Relaxed crystal structures

Bi2CdTe4 (R-3m), no spin, relaxed in r2SCAN+rVV10:
{"group": "R-3m", "cell": {"a": 4.381, "c": 41.552}, "sites": [["Bi", "6c", 0, 0, 0.4231], ["Cd", "3a", 0, 0, 0], ["Te", "6c", 0, 0, 0.1307], ["Te", "6c", 0, 0, 0.2934]]}

Bi2InTe4 (R-3m), relaxed in LDA:
{"group": "R-3m", "cell": {"a": 4.345, "c": 40.158}, "sites": [["Bi", "6c", 0, 0, 0.4269], ["In", "3a", 0, 0, 0], ["Te", "6c", 0, 0, 0.1367], ["Te", "6c", 0, 0, 0.29]]}

La4Bi3Te (R-3m), relaxed in r2SCAN+rVV10:
{"group": "R-3m", "cell": {"a": 4.663, "c": 45.51}, "sites": [["Te", "3a", 0, 0, 0], ["Bi", "3b", 0, 0, 0.5], ["Bi", "6c", 0, 0, 0.2509], ["La", "6c", 0, 0, 0.1248], ["La", "6c", 0, 0, 0.3751]]}

Nd5Bi4Te (I4/m), relaxed in r2SCAN+rVV10:
{"group": "I4/m", "cell": {"a": 10.19, "c": 6.447}, "sites": [["Nd", "2a", 0, 0, 0], ["Nd", "8h", 0.1978, 0.399, 0], ["Bi", "8h", 0.1003, 0.7009, 0], ["Te", "2b", 0, 0, 0.5]]}

Sc4Bi3Te (P63/mmc), relaxed in r2SCAN+rVV10:
{"group": "P6_3/mmc", "cell": {"a": 4.221, "c": 27.414}, "sites": [["Bi", "2a", 0, 0, 0], ["Sc", "4f", "1/3", "2/3", 0.0622], ["Bi", "4f", "1/3", "2/3", 0.6253], ["Sc", "4e", 0, 0, 0.1856], ["Te", "2c", "1/3", "2/3", 0.25]]}

La3Bi2Te (Immm), relaxed in r2SCAN+rVV10:
{"group": "Immm", "cell": {"a": 4.651, "b": 6.571, "c": 13.93}, "sites": [["La", "2a", 0, 0, 0], ["La", "4i", 0, 0, 0.3317], ["Bi", "4j", 0.5, 0, 0.1663], ["Te", "2d", 0.5, 0, 0.5]]}
